Relaxed structures from a DFT study of N on Si's site at the 90° Shockley partial in Si (Fd-3m)

They can include metastable forms and reference structures, such as a clean host or a free molecule. Learned potentials proposed many of the starting structures, and made any amorphous part.

The defect in the dipole's cell (NSi575, charge -1), relaxed in r2SCAN:
576
Lattice="18.8602 -18.9094 0.0129 21.0645 18.9094 -0.0214 0 0 15.3992" pbc="T T T"
Si 19.634 -16.153 0.01
Si 21.822 -15.349 0.015
Si 21.734 -12.991 0.012
Si 17.276 -12.215 0.01
Si 23.919 -12.159 0.013
Si 10.543 -9.893 0.009
Si 17.257 -9.848 0.01
Si 23.9 -9.817 0.013
Si 19.485 -9.056 0.012
Si 19.524 -6.695 0.016
Si 26.132 -6.695 0.012
Si 8.26 -5.891 0.007
Si 15.07 -5.904 0.007
Si 21.754 -5.899 0.015
Si 28.341 -5.933 0.036
Si 15.173 -3.535 0.009
Si 21.867 -3.542 0.02
Si 3.678 -2.762 0.014
Si 17.449 -2.758 0.013
Si 24.103 -2.747 0.017
Si 17.75 -0.407 0.023
Si 24.42 -0.404 0.001
Si 1.07 0.392 0.014
Si 19.993 0.396 0.01
Si 20.263 2.746 0.017
Si 26.991 2.689 0.012
Si 7.338 2.793 0.001
Si 13.744 2.896 0.02
Si 29.322 3.335 0.003
Si 22.513 3.54 0.02
Si 15.954 3.608 0.012
Si 29.36 5.758 0.003
Si 16.013 5.944 0.009
Si 22.618 5.899 0.012
Si 31.594 6.607 -0.012
Si 18.226 6.711 0.007
Si 24.864 6.672 0.016
Si 24.892 9.039 0.005
Si 18.246 9.058 0.002
Si 20.455 9.848 -0.002
Si 27.13 9.815 0.011
Si 13.835 9.868 0.003
Si 13.801 12.214 0.012
Si 20.419 12.204 -0.011
Si 27.104 12.193 -0.002
Si 22.629 12.992 -0.01
Si 22.533 15.351 -0.017
Si 28.402 -3.597 0.053
Si 30.597 -2.835 0.142
Si 3.34 -0.402 0.073
Si 7.628 0.428 0.069
Si 13.354 0.612 0.268
Si 31.019 -0.555 0.51
Si 11.138 0.616 1.258
Si 33.22 -0.593 1.609
Si 11.723 -3.43 1.807
Si 10.578 2.869 1.761
Si 16.296 -16.157 1.918
Si 18.503 -15.355 1.93
Si 18.411 -12.997 1.932
Si 25.021 -12.958 1.924
Si 13.885 -12.27 1.93
Si 20.62 -12.203 1.934
Si 13.889 -9.876 1.926
Si 20.594 -9.845 1.935
Si 27.186 -9.816 1.911
Si 9.43 -9.059 1.937
Si 16.129 -9.07 1.938
Si 29.404 -9.093 1.931
Si 22.803 -9.042 1.939
Si 29.404 -6.775 1.94
Si 9.436 -6.65 1.927
Si 16.169 -6.692 1.943
Si 22.837 -6.691 1.941
Si 18.417 -5.91 1.942
Si 25.051 -5.907 1.937
Si 11.688 -5.832 1.868
Si 25.147 -3.555 1.946
Si 4.835 -3.542 1.943
Si 18.527 -3.545 1.949
Si 33.732 -2.867 1.899
Si 20.78 -2.752 1.944
Si 14.062 -2.703 1.913
Si 21.041 -0.398 1.945
Si 23.302 0.395 1.918
Si 37.645 0.388 1.853
Si 23.613 2.743 1.944
Si 4.071 2.76 1.929
Si 16.968 2.758 1.944
Si 32.71 3.363 1.914
Si 19.197 3.544 1.944
Si 25.901 3.499 1.949
Si 6.222 3.608 1.904
Si 12.712 3.734 1.924
Si 32.709 5.779 1.912
Si 19.298 5.9 1.934
Si 25.983 5.868 1.939
Si 12.732 6.043 1.931
Si 28.255 6.594 1.947
Si 21.523 6.694 1.937
Si 8.339 6.771 1.865
Si 14.944 6.754 1.927
Si 28.27 9.001 1.93
Si 14.943 9.086 1.925
Si 21.555 9.054 1.927
Si 23.782 9.841 1.928
Si 17.148 9.852 1.923
Si 17.108 12.195 1.911
Si 23.755 12.206 1.919
Si 19.301 12.992 1.909
Si 25.981 12.998 1.924
Si 19.2 15.344 1.891
Si 21.387 16.143 1.9
Si 21.038 18.498 1.891
Si 31.593 -6.001 2.005
Si 27.361 -2.781 1.972
Si 7.058 -2.71 1.954
Si 14.536 -0.373 2.016
Si 27.583 -0.421 1.959
Si 4.473 0.412 1.992
Si 16.757 0.401 1.973
Si 30.366 2.609 2.019
Si 31.574 -3.68 2.059
Si 6.788 -0.342 2.103
Si 29.801 0.306 2.3
Si 11.238 -0.343 3.468
Si 34.222 0.323 3.613
Si 36.54 -0.419 3.749
Si 9.466 3.685 3.696
Si 15.056 -13.022 3.85
Si 26.087 -9.068 3.845
Si 12.775 -9.041 3.844
Si 12.794 -6.639 3.825
Si 34.808 -3.6 3.845
Si 10.662 -2.652 3.755
Si 1.075 0.398 3.816
Si 33.973 2.689 3.809
Si 13.685 2.787 3.832
Si 36.196 3.52 3.821
Si 9.447 6.01 3.767
Si 31.604 6.62 3.848
Si 18.233 9.039 3.845
Si 20.442 9.838 3.849
Si 20.408 12.195 3.836
Si 27.15 12.233 3.844
Si 16.016 12.964 3.844
Si 22.617 12.984 3.838
Si 22.515 15.341 3.825
Si 18.102 16.147 3.817
Si 19.633 -16.151 3.855
Si 21.821 -15.346 3.863
Si 21.727 -12.995 3.86
Si 17.28 -12.221 3.857
Si 23.92 -12.195 3.858
Si 10.546 -9.884 3.86
Si 17.26 -9.855 3.858
Si 23.888 -9.851 3.859
Si 19.485 -9.063 3.861
Si 19.524 -6.702 3.863
Si 26.094 -6.741 3.859
Si 28.308 -6.037 3.861
Si 15.057 -5.874 3.866
Si 21.748 -5.905 3.866
Si 8.324 -5.814 3.861
Si 28.33 -3.731 3.875
Si 15.133 -3.496 3.875
Si 21.856 -3.549 3.868
Si 8.312 -3.395 3.852
Si 3.652 -2.769 3.854
Si 24.083 -2.758 3.869
Si 17.429 -2.744 3.876
Si 3.316 -0.409 3.853
Si 17.729 -0.393 3.94
Si 24.298 -0.404 3.87
Si 13.437 0.427 3.909
Si 20 0.396 3.905
Si 26.515 0.366 3.856
Si 20.273 2.748 3.872
Si 26.983 2.695 3.9
Si 7.292 2.893 3.856
Si 22.524 3.539 3.87
Si 15.901 3.561 3.862
Si 29.354 5.803 3.913
Si 15.987 5.917 3.857
Si 22.629 5.903 3.861
Si 18.207 6.688 3.856
Si 24.877 6.682 3.862
Si 11.641 6.775 3.855
Si 11.638 9.094 3.861
Si 24.91 9.055 3.852
Si 13.857 9.816 3.869
Si 27.158 9.834 3.855
Si 13.843 12.135 3.888
Si 30.466 -2.873 3.996
Si 29.321 3.407 3.97
Si 7.7 0.602 4.121
Si 29.903 -0.629 4.515
Si 9.905 0.608 5.125
Si 27.719 -0.613 5.588
Si 10.442 2.853 5.63
Si 11.714 -3.439 5.741
Si 33.423 -0.432 5.665
Si 37.686 0.391 5.67
Si 8.353 6.75 5.718
Si 19.216 15.345 5.743
Si 21.092 18.508 5.722
Si 16.291 -16.16 5.771
Si 18.499 -15.362 5.783
Si 18.408 -13.002 5.785
Si 25.018 -12.944 5.797
Si 13.936 -12.216 5.778
Si 20.617 -12.21 5.788
Si 20.587 -9.853 5.789
Si 13.914 -9.839 5.768
Si 27.193 -9.826 5.765
Si 9.43 -9.061 5.789
Si 16.15 -9.052 5.782
Si 22.795 -9.059 5.785
Si 29.398 -9.061 5.797
Si 9.435 -6.657 5.785
Si 16.184 -6.684 5.782
Si 22.821 -6.712 5.791
Si 29.398 -6.74 5.807
Si 31.608 -6.011 5.822
Si 18.43 -5.906 5.789
Si 25.032 -5.94 5.786
Si 11.683 -5.839 5.764
Si 4.816 -3.555 5.771
Si 25.099 -3.605 5.797
Si 18.54 -3.546 5.791
Si 27.31 -2.897 5.788
Si 20.791 -2.75 5.797
Si 33.707 -2.795 5.755
Si 7.025 -2.712 5.767
Si 14.024 -2.697 5.824
Si 21.084 -0.401 5.823
Si 4.303 0.403 5.809
Si 23.328 0.398 5.826
Si 23.609 2.749 5.804
Si 4.071 2.77 5.777
Si 16.954 2.754 5.792
Si 19.19 3.538 5.791
Si 25.885 3.517 5.809
Si 32.854 3.495 5.774
Si 6.229 3.629 5.799
Si 12.656 3.588 5.76
Si 12.7 5.935 5.769
Si 19.293 5.898 5.783
Si 25.976 5.882 5.796
Si 32.781 5.868 5.769
Si 28.241 6.626 5.826
Si 14.913 6.702 5.787
Si 21.522 6.687 5.783
Si 14.933 9.042 5.797
Si 21.552 9.048 5.774
Si 28.263 9.021 5.794
Si 17.143 9.819 5.77
Si 23.779 9.833 5.775
Si 17.119 12.16 5.755
Si 23.747 12.198 5.764
Si 19.304 12.988 5.76
Si 25.971 12.987 5.763
Si 21.403 16.146 5.751
Si 31.587 -3.696 5.851
Si 6.518 -0.376 5.877
Si 16.601 0.408 5.865
Si 30.633 2.665 5.88
Si 14.275 -0.335 5.956
Si 31.244 0.366 6.125
Si 9.81 -0.374 7.311
Si 34.822 -3.636 7.649
Si 10.408 -2.684 7.596
Si 36.729 -0.412 7.634
Si 26.842 0.32 7.636
Si 34.525 0.37 7.554
Si 9.461 3.68 7.59
Si 9.439 6.005 7.646
Si 19.634 -16.152 7.71
Si 21.822 -15.349 7.715
Si 15.069 -13.004 7.709
Si 21.735 -12.991 7.713
Si 17.29 -12.206 7.714
Si 23.92 -12.159 7.714
Si 10.549 -9.882 7.716
Si 17.264 -9.84 7.713
Si 23.901 -9.816 7.714
Si 12.784 -9.063 7.697
Si 19.49 -9.052 7.715
Si 26.108 -9.031 7.692
Si 12.817 -6.675 7.676
Si 19.527 -6.69 7.719
Si 26.135 -6.691 7.71
Si 8.259 -5.889 7.707
Si 15.074 -5.9 7.71
Si 21.756 -5.898 7.72
Si 28.347 -5.922 7.73
Si 28.402 -3.579 7.744
Si 8.184 -3.514 7.696
Si 15.177 -3.532 7.712
Si 21.866 -3.538 7.725
Si 3.678 -2.76 7.712
Si 17.454 -2.755 7.718
Si 24.103 -2.749 7.722
Si 17.762 -0.405 7.735
Si 24.503 -0.412 7.694
Si 1.068 0.393 7.717
Si 20.012 0.394 7.735
Si 20.266 2.746 7.721
Si 27.039 2.679 7.697
Si 34.012 2.697 7.702
Si 7.335 2.793 7.701
Si 13.742 2.896 7.721
Si 22.516 3.537 7.726
Si 36.219 3.541 7.693
Si 15.952 3.609 7.715
Si 29.376 5.769 7.743
Si 16.012 5.945 7.713
Si 22.618 5.898 7.714
Si 31.61 6.621 7.7
Si 18.224 6.712 7.707
Si 24.863 6.672 7.719
Si 11.642 6.753 7.689
Si 24.892 9.04 7.706
Si 11.64 9.079 7.7
Si 18.245 9.058 7.701
Si 13.847 9.841 7.724
Si 20.454 9.849 7.698
Si 27.128 9.823 7.71
Si 13.826 12.176 7.75
Si 20.419 12.205 7.688
Si 27.102 12.199 7.695
Si 16.025 12.941 7.673
Si 22.628 12.995 7.69
Si 22.533 15.354 7.682
Si 18.113 16.134 7.665
Si 30.627 -2.871 7.806
Si 3.338 -0.4 7.773
Si 7.622 0.427 7.767
Si 29.364 3.345 7.791
Si 13.35 0.612 7.969
Si 31.176 -0.634 8.276
Si 11.133 0.616 8.957
Si 33.364 -0.612 9.312
Si 11.722 -3.429 9.507
Si 10.576 2.869 9.461
Si 16.315 -16.155 9.633
Si 18.516 -15.35 9.637
Si 18.418 -12.993 9.637
Si 25.025 -12.951 9.626
Si 13.891 -12.271 9.634
Si 20.626 -12.198 9.638
Si 13.892 -9.875 9.629
Si 20.601 -9.841 9.638
Si 27.192 -9.802 9.615
Si 9.431 -9.052 9.64
Si 16.132 -9.068 9.64
Si 29.405 -9.065 9.637
Si 22.809 -9.036 9.641
Si 16.173 -6.69 9.645
Si 22.846 -6.686 9.644
Si 9.436 -6.645 9.628
Si 18.422 -5.906 9.646
Si 25.061 -5.898 9.638
Si 11.688 -5.83 9.569
Si 25.153 -3.55 9.648
Si 4.832 -3.539 9.643
Si 33.78 -2.896 9.591
Si 14.061 -2.703 9.613
Si 23.407 0.38 9.641
Si 37.687 0.394 9.603
Si 23.633 2.736 9.639
Si 4.072 2.763 9.63
Si 16.968 2.758 9.644
Si 32.732 3.35 9.634
Si 19.195 3.546 9.644
Si 25.921 3.478 9.639
Si 6.224 3.613 9.605
Si 12.709 3.733 9.625
Si 32.717 5.772 9.618
Si 19.296 5.902 9.634
Si 25.99 5.857 9.632
Si 12.732 6.041 9.634
Si 14.946 6.748 9.638
Si 21.521 6.696 9.635
Si 8.342 6.781 9.568
Si 28.266 9.021 9.63
Si 14.949 9.077 9.645
Si 21.554 9.056 9.627
Si 17.151 9.849 9.625
Si 23.78 9.843 9.627
Si 17.115 12.191 9.616
Si 23.753 12.208 9.619
Si 19.307 12.989 9.614
Si 25.979 13.002 9.623
Si 19.209 15.339 9.599
Si 21.394 16.143 9.606
Si 21.065 18.501 9.616
Si 29.406 -6.738 9.651
Si 31.596 -5.973 9.713
Si 18.536 -3.54 9.654
Si 27.366 -2.777 9.671
Si 7.056 -2.709 9.654
Si 20.794 -2.748 9.654
Si 14.533 -0.373 9.715
Si 21.106 -0.4 9.656
Si 27.713 -0.445 9.692
Si 4.47 0.413 9.695
Si 16.752 0.402 9.673
Si 28.249 6.623 9.651
Si 31.598 -3.64 9.766
Si 6.786 -0.341 9.804
Si 30.421 2.494 9.792
Si 29.982 0.093 10.125
Si 11.235 -0.343 11.166
Si 34.195 0.289 11.375
Si 9.466 3.688 11.396
Si 12.773 -9.043 11.545
Si 26.113 -9.019 11.547
Si 12.794 -6.641 11.525
Si 10.66 -2.652 11.455
Si 36.529 -0.426 11.471
Si 1.09 0.403 11.538
Si 33.98 2.659 11.523
Si 13.684 2.785 11.531
Si 36.197 3.511 11.528
Si 9.449 6.013 11.467
Si 31.602 6.617 11.546
Si 18.235 9.04 11.549
Si 24.91 9.053 11.547
Si 20.41 12.194 11.541
Si 27.147 12.242 11.543
Si 16.017 12.958 11.549
Si 22.618 12.983 11.541
Si 22.515 15.34 11.532
Si 18.107 16.144 11.522
Si 19.644 -16.145 11.563
Si 21.831 -15.336 11.567
Si 15.054 -13.032 11.555
Si 21.74 -12.982 11.562
Si 17.278 -12.223 11.56
Si 23.933 -12.173 11.56
Si 10.547 -9.886 11.56
Si 17.262 -9.856 11.56
Si 23.911 -9.822 11.561
Si 19.489 -9.059 11.562
Si 19.533 -6.697 11.565
Si 26.142 -6.676 11.563
Si 15.056 -5.875 11.566
Si 21.761 -5.894 11.569
Si 28.356 -5.916 11.57
Si 8.322 -5.811 11.561
Si 28.426 -3.572 11.585
Si 34.818 -3.613 11.558
Si 15.133 -3.496 11.574
Si 21.883 -3.538 11.575
Si 8.31 -3.393 11.552
Si 3.652 -2.769 11.558
Si 17.428 -2.744 11.576
Si 24.119 -2.742 11.582
Si 30.536 -2.551 11.606
N 30.488 -0.754 11.622
Si 3.325 -0.408 11.564
Si 17.734 -0.394 11.631
Si 24.447 -0.399 11.605
Si 13.432 0.426 11.606
Si 20.009 0.394 11.589
Si 20.277 2.747 11.565
Si 27.002 2.694 11.595
Si 7.292 2.894 11.556
Si 29.312 3.426 11.647
Si 22.529 3.536 11.56
Si 15.901 3.558 11.563
Si 29.354 5.816 11.593
Si 15.99 5.911 11.562
Si 22.629 5.901 11.555
Si 18.207 6.69 11.557
Si 24.877 6.677 11.553
Si 11.64 6.781 11.554
Si 11.637 9.102 11.561
Si 13.85 9.837 11.575
Si 20.444 9.838 11.551
Si 27.152 9.847 11.553
Si 13.83 12.164 11.601
Si 26.735 0.34 11.66
Si 7.701 0.603 11.821
Si 9.905 0.608 12.824
Si 33.138 -0.475 13.328
Si 30.649 0.036 13.341
Si 10.443 2.853 13.329
Si 11.712 -3.44 13.44
Si 37.667 0.385 13.384
Si 8.355 6.759 13.415
Si 21.081 18.506 13.432
Si 16.29 -16.165 13.476
Si 18.499 -15.361 13.485
Si 18.41 -13 13.486
Si 25.023 -12.939 13.497
Si 13.899 -12.257 13.475
Si 20.621 -12.202 13.488
Si 13.897 -9.868 13.467
Si 20.598 -9.842 13.488
Si 27.197 -9.815 13.463
Si 9.428 -9.061 13.485
Si 16.135 -9.069 13.481
Si 22.809 -9.037 13.484
Si 29.399 -9.044 13.491
Si 9.434 -6.657 13.483
Si 16.177 -6.696 13.48
Si 22.851 -6.684 13.491
Si 29.394 -6.718 13.501
Si 18.424 -5.912 13.486
Si 25.068 -5.888 13.49
Si 31.567 -5.905 13.493
Si 11.681 -5.84 13.463
Si 4.817 -3.556 13.474
Si 18.539 -3.551 13.488
Si 31.542 -3.552 13.511
Si 25.184 -3.54 13.504
Si 20.792 -2.752 13.492
Si 27.408 -2.756 13.516
Si 33.707 -2.781 13.451
Si 7.026 -2.712 13.468
Si 14.021 -2.698 13.522
Si 27.996 -0.467 13.534
Si 21.085 -0.402 13.503
Si 4.313 0.406 13.515
Si 23.33 0.397 13.496
Si 30.524 2.479 13.481
Si 23.606 2.749 13.495
Si 4.076 2.773 13.479
Si 16.956 2.751 13.49
Si 32.767 3.392 13.454
Si 19.191 3.538 13.486
Si 25.88 3.518 13.499
Si 6.233 3.634 13.499
Si 12.657 3.587 13.457
Si 32.735 5.796 13.463
Si 12.701 5.934 13.464
Si 19.295 5.898 13.481
Si 25.972 5.883 13.488
Si 28.233 6.638 13.504
Si 14.912 6.705 13.485
Si 21.524 6.686 13.48
Si 14.931 9.048 13.494
Si 21.554 9.047 13.473
Si 28.259 9.028 13.485
Si 17.141 9.821 13.473
Si 23.781 9.83 13.473
Si 17.115 12.163 13.463
Si 23.749 12.195 13.464
Si 19.302 12.987 13.463
Si 25.972 12.987 13.466
Si 19.209 15.344 13.451
Si 21.398 16.144 13.457
Si 6.524 -0.376 13.58
Si 16.597 0.407 13.554
Si 14.271 -0.335 13.651
Si 9.814 -0.374 15.011
Si 34.353 0.329 15.197
Si 10.409 -2.684 15.296
Si 36.612 -0.417 15.299
Si 26.709 0.343 15.349
Si 9.463 3.68 15.288
Si 9.441 6.005 15.342
Si 15.051 -13.02 15.403
Si 12.778 -9.071 15.393
Si 26.105 -9.033 15.39
Si 12.813 -6.681 15.373
Si 34.792 -3.624 15.36
Si 8.186 -3.515 15.395
Si 33.965 2.67 15.381
Si 36.183 3.523 15.381
Si 11.644 6.752 15.382
Si 11.64 9.077 15.387
Si 16.01 12.953 15.373
Si 18.087 16.14 15.364
